Relaxed surfaces of Ac16Ga8N23As (P2)

Miller indices refer to the conventional cell with roughly a = 6.0 Å, b = 11.2 Å, c = 12.4 Å, beta = 87.2°. A slab's termination, or an adsorbate's site, needn't be the most stable one. Unless it was free, the lattice is the bulk crystal's, which may come from another functional.

A (101) slab (32 Ac, 2 As, 16 Ga and 46 N atoms), relaxed in r2SCAN+rVV10 with the first 47 atoms held:
96
Lattice="11.3144 0 0 0 13.5778 0 0 0 25.6885" pbc="T T F"
Ga 0.02 5.94 10.729
Ga 5.625 12.784 10.741
Ac 2.294 12.969 10.732
Ac 3.338 6.144 10.77
N 4.521 0.786 11.225
N 9.365 6.154 11.192
Ac 6.782 6.982 11.211
N 1.121 7.516 11.216
N 7.542 13.045 11.257
Ac 10.085 0.398 11.354
N 1.058 4.477 11.538
N 5.607 4.477 11.538
N 0.417 11.265 11.538
N 4.622 11.265 11.538
Ac 10.085 8.556 11.722
N 7.542 9.486 11.82
N 1.121 1.437 11.86
Ac 6.782 1.971 11.865
N 9.365 2.799 11.884
N 4.521 8.167 11.851
Ac 3.338 2.809 12.307
Ga 0.02 3.013 12.347
Ac 2.294 9.562 12.344
Ga 5.625 9.747 12.336
Ga 0.175 11.855 13.341
Ga 5.646 4.808 13.459
Ac 8.975 4.959 13.485
Ac 7.836 11.825 13.463
N 10.243 13.343 13.834
N 3.716 5.04 13.942
Ac 1.21 5.779 13.88
N 6.78 6.385 13.855
N 2.042 12.019 13.926
Ac 4.457 12.668 13.875
N 0.022 3.32 14.259
N 6.694 3.32 14.259
N 5.657 10.109 14.259
As 10.225 10.109 14.259
Ac 1.21 0.861 14.638
N 3.716 1.601 14.575
Ac 4.457 7.551 14.643
N 2.042 8.2 14.592
N 6.78 0.256 14.662
N 10.243 6.875 14.684
Ac 8.975 1.682 15.032
Ga 5.646 1.833 15.059
Ac 7.836 8.393 15.055
As 10.359 12.091 8.017
Ga 0.121 0.595 8.289
Ga 5.593 7.115 8.347
Ac 8.989 7.186 8.315
Ac 7.842 0.457 8.367
Ac 4.369 1.37 8.61
N 3.777 7.494 8.643
Ac 1.284 8.008 8.556
N 1.938 0.895 8.654
N 6.808 8.572 8.717
N 10.219 1.949 8.842
N 11.143 5.73 8.786
N 5.841 12.553 8.807
N 6.663 5.617 8.86
Ac 1.244 3.377 9.145
Ac 4.41 10.027 9.192
N 6.767 2.431 9.302
N 10.181 9.08 9.297
N 3.725 3.671 9.385
N 2.032 10.213 9.421
Ac 8.943 3.9 9.623
Ga 5.632 4.091 9.591
Ac 7.892 10.6 9.605
Ga 0.166 10.682 9.673
Ga 0.17 8.347 15.232
Ac 2.26 10.75 16.147
Ga 11.303 3.678 16.222
Ac 3.322 3.919 16.177
Ga 5.619 10.499 16.241
N 9.361 4.052 16.419
N 4.442 12.162 16.541
N 1.157 5.318 16.596
N 7.522 10.916 16.557
Ac 6.884 4.434 16.682
N 0.926 2.08 16.944
N 4.697 8.888 16.944
N 5.42 2.062 17.009
N 4.562 5.902 17.037
N 0.295 8.685 17.148
Ac 9.937 11.164 17.095
N 1.074 12.66 17.119
N 9.365 0.139 17.167
Ac 10.061 6.37 17.191
N 7.562 6.97 17.159
Ac 6.861 13.277 17.174
Ac 3.317 0.566 17.422
Ga 11.186 0.553 17.421
Ac 2.358 7.303 17.508
Ga 5.749 7.373 17.456

A (011) slab (32 Ac, 2 As, 16 Ga and 46 N atoms), relaxed in r2SCAN+rVV10 with the first 59 atoms held:
96
Lattice="5.9123 0 0 -0.6019 16.8574 0 0 0 34.1513" pbc="T T F"
N 0 10.696 12.134
Ga 1.328 12.174 12.15
Ga 4.574 3.739 12.225
N 2.282 0.61 12.402
Ac 1.612 5.342 12.379
N 0.301 2.977 12.917
N 2.956 11.391 12.902
N 0.955 13.788 13.273
Ac 1.602 8.951 13.491
Ga 1.94 2.212 13.608
Ga 4.584 10.565 13.606
N 3.257 3.672 13.686
Ac 4.36 13.794 13.666
N 4.413 8.605 13.891
N 4.612 16.552 14.415
Ac 4.617 6.118 14.548
Ac 1.229 16.158 14.558
N 1.265 6.538 14.678
Ac 4.902 2.207 15.218
N 4.957 11.523 15.324
Ac 1.553 11.913 15.368
N 1.772 1.734 15.525
N 1.871 9.486 16.14
Ac 1.897 4.288 16.204
As 2.956 14.456 16.287
Ga 1.619 7.535 16.378
Ga 4.483 16.23 16.388
Ac 4.538 9.129 16.467
N 5.25 4.375 16.635
N 3.257 6.726 17.058
N 0 15.468 17.404
N 4.611 0.907 17.517
Ga 4.895 5.969 17.796
Ac 4.683 12.567 17.81
N 0.301 7.455 17.864
Ac 2.01 0.799 17.955
Ga 1.429 14.381 18.062
N 1.3 12.386 18.187
N 2.102 3.388 18.615
Ac 1.654 9.88 18.745
Ac 4.912 2.956 18.92
N 4.232 10.292 18.898
Ac 1.976 5.9 19.391
Ac 4.504 15.799 19.636
N 4.643 5.539 19.714
N 1.903 15.353 19.701
N 4.742 13.289 20.326
Ac 4.861 8.092 20.364
N 0.602 1.433 20.521
Ga 1.93 2.911 20.537
Ga 4.574 11.333 20.612
N 2.282 8.204 20.789
Ac 1.612 12.936 20.767
N 3.558 2.128 21.289
N 0.301 10.571 21.305
N 1.557 4.525 21.661
Ac 1.602 16.545 21.879
Ga 5.186 1.302 21.994
Ga 1.94 9.806 21.995
As 2.578 7.138 7.331
Ga 4.278 8.4 8.297
N -0.261 7.478 9.231
Ac 4.649 5.077 9.359
N 3.953 9.958 9.381
Ga 1.503 6.701 9.501
Ac 1.399 9.788 9.553
N 1.343 4.763 9.891
N 1.628 12.534 10.277
Ac 1.765 2.429 10.382
Ac 4.212 12.094 10.531
N 4.106 2.766 10.581
Ac 1.488 14.885 10.952
N 1.898 7.819 11.222
Ac 4.52 8.206 11.378
N 3.874 14.863 11.411
N 4.68 5.673 11.889
Ac 4.783 0.457 12.04
Ac 5.003 4.631 22.086
N 3.292 11.22 22.084
N 4.474 16.239 22.335
N 5.271 7.101 22.67
Ac 4.632 13.786 22.872
N 1.369 14.103 22.946
Ac 1.811 7.018 23.064
N 5.682 2.314 23.608
Ac 4.997 9.783 23.639
Ac 2.112 2.615 23.762
N 1.652 9.323 23.839
N 2.502 0.298 24.361
Ac 1.889 12.078 24.568
Ga 1.612 15.211 24.754
Ac 5.082 0.027 24.885
N 5.235 11.941 24.893
N 3.162 14.167 25.209
N -0.001 15.052 25.688
Ga 4.839 13.565 25.831

A (101) slab (48 Ac, 3 As, 24 Ga and 69 N atoms), relaxed in r2SCAN+rVV10 with the first 61 atoms held:
144
Lattice="11.3144 0 0 0 13.5778 0 0 0 31.1299" pbc="T T F"
N 1.121 1.437 11.86
Ac 6.782 1.971 11.865
N 9.365 2.799 11.884
N 4.521 8.167 11.851
Ac 3.338 2.809 12.307
Ga 0.02 3.013 12.347
Ac 2.294 9.562 12.344
Ga 5.625 9.747 12.336
Ga 0.175 11.855 13.341
Ga 5.646 4.808 13.459
Ac 8.975 4.959 13.485
Ac 7.836 11.825 13.463
N 10.243 13.343 13.834
N 3.716 5.04 13.942
Ac 1.21 5.779 13.88
N 6.78 6.385 13.855
N 2.042 12.019 13.926
Ac 4.457 12.668 13.875
N 0.022 3.32 14.259
N 6.694 3.32 14.259
N 5.657 10.109 14.259
As 10.225 10.109 14.259
Ac 1.21 0.861 14.638
N 3.716 1.601 14.575
Ac 4.457 7.551 14.643
N 2.042 8.2 14.592
N 6.78 0.256 14.662
N 10.243 6.875 14.684
Ac 8.975 1.682 15.032
Ga 5.646 1.833 15.059
Ac 7.836 8.393 15.055
Ga 0.175 8.364 15.176
Ga 0.02 3.627 16.17
Ac 3.338 3.832 16.211
Ga 5.625 10.471 16.182
Ac 2.294 10.657 16.174
N 9.365 3.842 16.633
Ac 6.782 4.67 16.653
N 1.121 5.204 16.658
N 7.542 10.733 16.698
N 4.521 12.051 16.667
Ac 10.085 11.663 16.795
N 1.058 2.164 16.979
N 5.607 2.164 16.979
N 0.417 8.953 16.979
N 4.622 8.953 16.979
Ac 10.085 6.243 17.163
N 9.365 0.487 17.326
N 4.521 5.855 17.292
N 7.542 7.174 17.261
N 1.121 12.702 17.301
Ac 6.782 13.237 17.306
Ac 3.338 0.497 17.748
Ga 0.02 0.701 17.789
Ac 2.294 7.25 17.785
Ga 5.625 7.435 17.777
Ga 0.175 9.542 18.783
Ga 5.646 2.496 18.9
Ac 8.975 2.647 18.927
Ac 7.836 9.513 18.904
N 10.243 11.031 19.275
As 10.37 12.044 7.879
Ga 0.117 0.555 8.226
Ac 7.852 0.432 8.351
Ga 5.588 7.141 8.411
Ac 8.956 7.175 8.376
Ac 4.37 1.359 8.622
Ac 1.281 8.011 8.622
N 1.921 0.86 8.67
N 3.764 7.502 8.68
N 10.219 1.909 8.829
N 11.09 5.707 8.769
N 6.78 8.611 8.793
N 5.814 12.552 8.757
N 6.651 5.64 8.899
Ac 1.231 3.349 9.15
Ac 4.424 10.055 9.17
N 6.76 2.431 9.276
N 3.726 3.676 9.438
N 10.17 9.083 9.351
Ac 8.933 3.867 9.625
Ga 5.647 4.088 9.598
N 2.011 10.236 9.554
Ac 7.958 10.591 9.658
Ga 0.116 10.702 9.655
Ga 11.277 5.925 10.691
Ga 5.691 12.784 10.682
Ac 2.272 12.934 10.721
Ac 3.405 6.094 10.785
N 7.648 13.092 11.123
N 4.519 0.752 11.189
N 9.313 6.216 11.18
N 1.135 7.471 11.182
Ac 10.153 0.329 11.252
Ac 6.793 7 11.313
N 0.092 11.529 11.427
N 1.025 4.476 11.505
N 4.689 11.268 11.502
N 5.717 4.461 11.558
Ac 10.124 8.537 11.799
N 7.588 9.513 11.927
N 6.776 4.091 19.186
N 3.676 2.718 19.286
Ac 1.148 3.452 19.315
N 2.059 9.655 19.319
Ac 4.473 10.299 19.286
N 0.146 1.021 19.679
N 5.589 7.793 19.684
N 6.6 1.008 19.784
Ac 4.476 5.217 19.924
As 10.298 7.86 19.895
Ac 1.188 12.144 19.92
N 6.794 11.52 20.125
N 3.666 12.777 20.061
N 10.163 4.557 20.2
N 2.015 5.814 20.246
Ac 7.834 6.049 20.546
Ac 9.052 12.861 20.561
Ga 5.588 13.044 20.557
Ga 0.108 5.981 20.781
Ac 3.297 1.588 21.568
Ac 2.232 8.408 21.569
Ga 11.311 1.314 21.657
Ga 5.591 8.125 21.682
N 9.368 1.645 21.838
N 1.142 2.94 22.024
N 7.494 8.508 22.031
N 4.424 9.786 21.962
Ac 6.87 1.991 22.199
N 4.7 6.483 22.309
N 0.88 13.239 22.304
N 4.565 3.485 22.435
N 5.403 13.255 22.5
N 7.548 4.565 22.577
N 1.048 10.218 22.646
Ac 6.834 10.889 22.621
N 9.347 11.302 22.628
Ac 10.03 3.975 22.702
N 0.141 6.259 22.712
Ac 9.902 8.721 22.735
Ac 2.361 4.985 22.841
Ga 5.726 4.963 22.824
Ga 11.183 11.698 22.823
Ac 3.251 11.789 22.793
